Relaxed structures: P63/mmc AuSn(0001) on P-31c Ti3O(0001)

4 cells of AuSn(0001) on 3 of Ti3O(0001), with [2-1-10] along [1-100]; the film is strained by +2.4% and +2.4% in the plane and −1.4% along its normal. The learned potential PET-MAD placed the film on the substrate, for up to three pairs of terminations. DFT then relaxed up to 6 Å on each side of the interface, with the rest of the substrate held and the rest of the film rigid, and the same atoms of each slab alone.

The interface (20 Au, 18 O, 20 Sn and 54 Ti atoms), relaxed in r2SCAN+rVV10:
112
Lattice="0 8.8802 0 -7.6904 -4.4401 0 0 0 40.32" pbc="T T F"
O -5.133 -2.96 6.871
O -5.132 -0.001 6.872
O -0.005 -0.001 6.872
O -2.57 1.48 6.871
O -2.568 4.439 6.872
O -0.006 5.92 6.871
Ti -6.802 -3.024 7.819
Ti -4.348 -1.478 7.817
Ti -6.805 0.066 7.818
Ti -1.678 0.066 7.818
Ti -4.239 1.416 7.819
Ti -6.912 2.962 7.817
Ti -1.785 2.962 7.817
Ti -4.242 4.506 7.818
Ti -1.675 5.856 7.819
Ti -5.994 -1.464 10.08
Ti -3.429 -0.024 10.08
Ti -5.958 1.481 10.083
Ti -0.831 1.481 10.083
Ti -3.43 2.976 10.08
Ti -5.992 4.416 10.08
Ti -0.865 4.416 10.08
Ti -3.394 5.921 10.083
Ti -0.867 7.416 10.08
O -5.128 -0.001 11.312
O -0.002 -0.001 11.312
O -5.127 2.959 11.319
O 0 2.959 11.319
O -2.565 4.439 11.312
O -2.563 7.399 11.319
Ti -6.864 -2.958 12.572
Ti -4.257 -1.457 12.572
Ti -6.824 -0.025 12.572
Ti -1.697 -0.025 12.572
Ti -4.3 1.482 12.572
Ti -6.82 2.983 12.572
Ti -1.693 2.983 12.572
Ti -4.261 4.415 12.572
Ti -1.737 5.923 12.572
Ti -5.962 -1.478 14.79
Ti -3.436 0.019 14.793
Ti -0.881 1.446 14.788
Ti -5.992 1.452 14.793
Ti -3.401 2.948 14.791
Ti -6.001 4.471 14.783
Ti -0.866 4.462 14.786
Ti -3.441 5.888 14.782
Ti -0.827 7.397 14.784
O -5.136 -2.953 16.035
O -7.677 1.498 16.036
O -2.573 1.476 16.049
O -2.565 4.425 16.033
O -0.005 8.876 16.038
O -5.122 -0.007 16.057
Ti -6.837 -2.986 17.282
Ti -4.295 -1.505 17.31
Ti -1.701 0.034 17.299
Ti -6.82 0.074 17.308
Ti -4.245 1.421 17.343
Ti -6.834 2.99 17.311
Ti -1.73 2.958 17.3
Ti -4.258 4.478 17.284
Ti -1.695 5.889 17.25
Ti -6.014 -1.459 19.425
Ti -0.868 7.358 19.417
Ti -0.852 1.448 19.504
Ti -3.464 2.99 19.468
Ti -0.903 4.446 19.492
Ti -5.894 4.526 19.522
Ti -3.321 5.879 19.535
Ti -3.42 -0.089 19.578
Ti -5.974 1.574 19.555
Au -6.867 -0.069 21.493
Au -2.645 1.63 21.506
Au -4.686 -2.177 21.632
Au -7.642 4.22 21.552
Sn -1.437 6.251 22.005
Sn -4.599 3.914 22.091
Sn -4.54 0.297 23.037
Sn -0.376 2.356 22.956
Au -6.446 4.782 24.008
Au -3.155 6.946 24.013
Au -7.185 0.533 24.104
Au -3.078 2.581 24.07
Sn -5.675 2.493 25.434
Sn -1.908 4.723 25.427
Sn -1.782 0.214 25.475
Sn -5.645 -1.938 25.585
Au -6.956 0.239 26.811
Au -3.11 2.459 26.811
Au -6.956 4.679 26.811
Au -3.11 6.899 26.811
Sn -4.392 0.239 28.189
Sn -0.547 2.459 28.189
Sn -4.392 4.679 28.189
Sn -0.547 6.899 28.189
Au -6.959 0.24 29.575
Au -3.114 2.46 29.575
Au -6.959 4.68 29.575
Au -3.114 6.9 29.575
Sn -5.676 -1.978 30.967
Sn -1.83 0.242 30.967
Sn -5.676 2.462 30.967
Sn -1.83 4.683 30.967
Au -6.955 0.246 32.409
Au -3.11 2.466 32.409
Au -6.955 4.686 32.409
Au -3.11 6.906 32.409
Sn -4.391 0.246 33.467
Sn -0.546 2.466 33.467
Sn -4.391 4.686 33.467
Sn -0.546 6.906 33.467

The strained slab of P63/mmc AuSn(0001) alone (20 Au and 20 Sn atoms), relaxed in r2SCAN+rVV10:
40
Lattice="0 8.8802 0 -7.6904 -4.4401 0 0 0 25.6" pbc="T T F"
Sn -5.749 -2.063 7.099
Sn -1.978 0.226 7.107
Sn -5.494 2.612 7.13
Sn -1.588 4.814 7.092
Au -4.554 0.214 7.944
Au -0.63 2.427 7.93
Au -4.118 4.836 7.941
Au -0.356 7.115 7.924
Au -7.085 0.278 9.102
Au -3.172 2.432 9.093
Au -6.712 4.857 9.104
Au -2.92 7.099 9.102
Sn -5.57 -1.844 10.436
Sn -1.712 0.352 10.449
Sn -5.691 2.494 10.445
Sn -1.882 4.716 10.431
Au -6.918 0.305 11.868
Au -3.073 2.525 11.868
Au -6.918 4.745 11.868
Au -3.073 6.965 11.868
Sn -4.355 0.305 13.245
Sn -0.51 2.525 13.245
Sn -4.355 4.745 13.245
Sn -0.51 6.965 13.245
Au -6.922 0.305 14.632
Au -3.077 2.525 14.632
Au -6.922 4.745 14.632
Au -3.077 6.965 14.632
Sn -5.638 -1.912 16.024
Sn -1.793 0.308 16.024
Sn -5.638 2.528 16.024
Sn -1.793 4.748 16.024
Au -6.918 0.312 17.466
Au -3.073 2.532 17.466
Au -6.918 4.752 17.466
Au -3.073 6.972 17.466
Sn -4.354 0.311 18.523
Sn -0.509 2.531 18.523
Sn -4.354 4.752 18.523
Sn -0.509 6.971 18.523

The interface (20 Au, 18 O, 20 Sn and 54 Ti atoms), relaxed in r2SCAN+rVV10:
112
Lattice="0 8.8802 0 -7.6904 -4.4401 0 0 0 40.32" pbc="T T F"
O -5.133 -2.96 6.816
O -5.132 -0.001 6.817
O -0.005 -0.001 6.817
O -2.57 1.48 6.816
O -2.568 4.439 6.817
O -0.006 5.92 6.816
Ti -6.802 -3.024 7.764
Ti -4.348 -1.478 7.762
Ti -6.805 0.066 7.763
Ti -1.678 0.066 7.763
Ti -4.239 1.416 7.764
Ti -6.912 2.962 7.762
Ti -1.785 2.962 7.762
Ti -4.242 4.506 7.763
Ti -1.675 5.856 7.764
Ti -5.994 -1.464 10.025
Ti -3.429 -0.024 10.025
Ti -5.958 1.481 10.028
Ti -0.831 1.481 10.028
Ti -3.43 2.976 10.025
Ti -5.992 4.416 10.025
Ti -0.865 4.416 10.025
Ti -3.394 5.921 10.028
Ti -0.867 7.416 10.025
O -5.128 -0.001 11.257
O -0.002 -0.001 11.257
O -5.127 2.959 11.264
O 0 2.959 11.264
O -2.565 4.439 11.257
O -2.563 7.399 11.264
Ti -6.864 -2.958 12.517
Ti -4.257 -1.457 12.517
Ti -6.824 -0.025 12.517
Ti -1.697 -0.025 12.517
Ti -4.3 1.482 12.517
Ti -6.82 2.983 12.517
Ti -1.693 2.983 12.517
Ti -4.261 4.415 12.517
Ti -1.737 5.923 12.517
Ti -5.958 -1.484 14.723
Ti -3.431 0.022 14.731
Ti -6.005 1.444 14.73
Ti -0.88 1.449 14.732
Ti -3.403 2.953 14.738
Ti -6 4.464 14.73
Ti -0.873 4.458 14.733
Ti -3.437 5.886 14.728
Ti -0.833 7.394 14.735
O -5.135 -2.949 15.978
O -5.135 -0.017 15.98
O -2.573 1.471 15.986
O -7.688 4.438 15.989
O -2.569 4.445 15.988
O -0.001 5.916 15.989
Ti -6.844 -2.957 17.235
Ti -4.265 -1.479 17.228
Ti -6.835 0.01 17.248
Ti -4.275 1.424 17.234
Ti -6.836 2.959 17.242
Ti -1.782 2.956 17.239
Ti -4.277 4.492 17.235
Ti -1.675 0.031 17.258
Ti -1.671 5.889 17.261
Ti -5.867 -1.484 19.387
Ti -6.025 1.432 19.442
Ti -3.545 2.949 19.392
Ti -6.043 4.498 19.42
Ti -3.373 5.889 19.416
Ti -3.365 0.014 19.45
Ti -0.872 1.53 19.477
Ti -0.89 4.357 19.468
Ti -0.829 7.407 19.461
Au -5.403 2.982 21.622
Au -0.207 5.794 21.647
Au -7.247 -1.544 21.667
Au -2.632 7.305 21.671
Sn -4.951 0.245 21.911
Sn -2.297 2.98 21.857
Sn -4.923 5.69 21.863
Sn -0.339 0.033 21.995
Sn -2.578 5.287 23.973
Sn -2.642 0.834 24.117
Sn -6.415 -1.392 24.312
Sn -6.375 2.998 24.256
Au -0.063 5.308 25.236
Au -3.804 -1.398 25.281
Au -0.018 0.807 25.262
Au -3.818 3.136 25.284
Sn -5.144 0.871 26.696
Sn -1.298 3.09 26.696
Sn -5.144 5.311 26.696
Sn -1.298 7.531 26.696
Au -3.862 -1.35 28.074
Au -0.017 0.871 28.074
Au -3.862 3.091 28.074
Au -0.017 5.311 28.074
Sn -6.421 -1.345 29.505
Sn -2.575 0.875 29.505
Sn -6.421 3.095 29.505
Sn -2.575 5.316 29.505
Au -3.856 -1.341 30.824
Au -0.011 0.879 30.824
Au -3.856 3.099 30.824
Au -0.011 5.319 30.824
Sn -5.15 0.865 32.469
Sn -1.305 3.085 32.469
Sn -5.15 5.305 32.469
Sn -1.305 7.525 32.469
Au -3.872 -1.36 33.573
Au -0.026 0.86 33.573
Au -3.872 3.08 33.573
Au -0.026 5.301 33.573

The strained slab of P63/mmc AuSn(0001) alone (20 Au and 20 Sn atoms), relaxed in r2SCAN+rVV10:
40
Lattice="0 8.8802 0 -7.6904 -4.4401 0 0 0 25.6" pbc="T T F"
Sn -5.163 0.792 6.778
Sn -1.318 3.012 6.778
Sn -5.164 5.232 6.778
Sn -1.318 7.452 6.778
Au -3.884 -1.431 7.814
Au -0.039 0.789 7.814
Au -3.884 3.01 7.814
Au -0.038 5.229 7.814
Sn -6.437 -1.416 9.201
Sn -2.593 0.804 9.201
Sn -6.438 3.024 9.201
Sn -2.592 5.244 9.201
Au -3.844 -1.371 10.628
Au 0 0.849 10.628
Au -3.845 3.069 10.628
Au 0.001 5.289 10.628
Sn -5.137 0.828 11.998
Sn -1.292 3.048 11.998
Sn -5.137 5.268 11.998
Sn -1.292 7.488 11.998
Au -3.855 -1.392 13.376
Au -0.01 0.828 13.376
Au -3.855 3.048 13.376
Au -0.01 5.268 13.376
Sn -6.414 -1.387 14.807
Sn -2.569 0.833 14.807
Sn -6.414 3.053 14.807
Sn -2.569 5.273 14.807
Au -3.849 -1.383 16.126
Au -0.004 0.837 16.126
Au -3.849 3.057 16.126
Au -0.004 5.277 16.126
Sn -5.143 0.823 17.771
Sn -1.298 3.043 17.771
Sn -5.143 5.263 17.771
Sn -1.298 7.483 17.771
Au -3.865 -1.402 18.875
Au -0.019 0.818 18.875
Au -3.865 3.038 18.875
Au -0.019 5.258 18.875

The interface (20 Au, 18 O, 20 Sn and 54 Ti atoms), relaxed in r2SCAN+rVV10:
112
Lattice="0 8.8802 0 -7.6904 -4.4401 0 0 0 40.32" pbc="T T F"
O -5.131 0.002 6.721
O -0.004 0.002 6.721
O -2.568 4.442 6.721
Ti -6.867 -3.014 7.729
Ti -4.31 -1.425 7.726
Ti -6.778 0 7.724
Ti -1.651 0 7.724
Ti -4.304 1.426 7.729
Ti -6.874 3.015 7.726
Ti -1.747 3.015 7.726
Ti -4.214 4.44 7.724
Ti -1.74 5.866 7.729
Ti -5.993 -1.463 9.933
Ti -3.432 -0.026 9.935
Ti -5.959 1.477 9.935
Ti -0.832 1.477 9.935
Ti -3.429 2.977 9.933
Ti -5.996 4.414 9.935
Ti -0.869 4.414 9.935
Ti -3.395 5.917 9.935
Ti -0.866 7.417 9.933
O -5.13 -0.001 11.165
O -0.003 -0.001 11.165
O -5.127 2.958 11.174
O 0.001 2.958 11.174
O -2.566 4.439 11.165
O -2.563 7.399 11.174
Ti -6.864 -2.958 12.427
Ti -4.257 -1.457 12.427
Ti -6.824 -0.025 12.427
Ti -1.697 -0.025 12.427
Ti -4.3 1.482 12.427
Ti -6.82 2.983 12.427
Ti -1.693 2.983 12.427
Ti -4.261 4.415 12.427
Ti -1.737 5.923 12.427
Ti -5.954 -1.482 14.645
Ti -3.43 0.025 14.645
Ti -5.998 1.457 14.645
Ti -0.871 1.457 14.645
Ti -3.39 2.958 14.645
Ti -5.993 4.465 14.645
Ti -0.866 4.465 14.645
Ti -3.434 5.897 14.645
Ti -0.827 7.398 14.645
O -7.685 -4.432 15.896
O -5.127 -2.958 15.902
O -5.123 -0.006 15.895
O -2.562 1.483 15.896
O -2.568 4.441 15.896
O 0.001 5.923 15.889
Ti -6.853 2.965 17.149
Ti -1.7 5.908 17.15
Ti -6.82 -2.971 17.169
Ti -4.288 -1.484 17.17
Ti -6.821 0.025 17.151
Ti -1.679 0.036 17.163
Ti -4.261 1.446 17.155
Ti -1.742 2.97 17.159
Ti -4.26 4.47 17.172
Ti -5.961 1.532 19.328
Ti -0.827 4.411 19.334
Ti -0.895 7.407 19.337
Ti -5.998 -1.438 19.412
Ti -3.357 -0.064 19.38
Ti -0.814 1.573 19.395
Ti -3.505 2.945 19.38
Ti -5.989 4.419 19.404
Ti -3.374 5.931 19.417
O -7.673 -1.422 20.319
O -5.167 2.958 20.311
O -2.53 7.378 20.323
Au -5.121 -2.943 21.512
Au -0.298 0.017 21.483
Au -4.924 0.316 21.488
Au -2.413 4.151 21.481
Sn -2.529 1.5 22.554
Sn -2.499 6.241 23.141
Sn -6.582 -0.893 23.204
Sn -6.087 3.573 23.169
Au -1.147 -0.527 24.134
Au -4.952 1.301 24.147
Au -1.457 3.695 24.112
Au -5.036 5.902 24.265
Sn -3.796 -0.799 25.618
Sn 0 1.466 25.618
Sn -3.846 3.582 25.599
Sn -0.018 5.834 25.582
Au -5.125 1.406 26.966
Au -1.28 3.626 26.966
Au -5.125 5.846 26.966
Au -1.28 8.066 26.966
Sn -6.407 -0.814 28.343
Sn -2.562 1.406 28.343
Sn -6.407 3.626 28.343
Sn -2.562 5.846 28.343
Au -5.128 1.406 29.73
Au -1.283 3.626 29.73
Au -5.128 5.846 29.73
Au -1.283 8.066 29.73
Sn -3.845 -0.811 31.122
Sn 0 1.409 31.122
Sn -3.845 3.629 31.122
Sn 0 5.849 31.122
Au -5.125 1.413 32.564
Au -1.28 3.633 32.564
Au -5.125 5.853 32.564
Au -1.28 8.073 32.564
Sn -6.406 -0.808 33.621
Sn -2.561 1.412 33.621
Sn -6.406 3.632 33.621
Sn -2.561 5.852 33.621
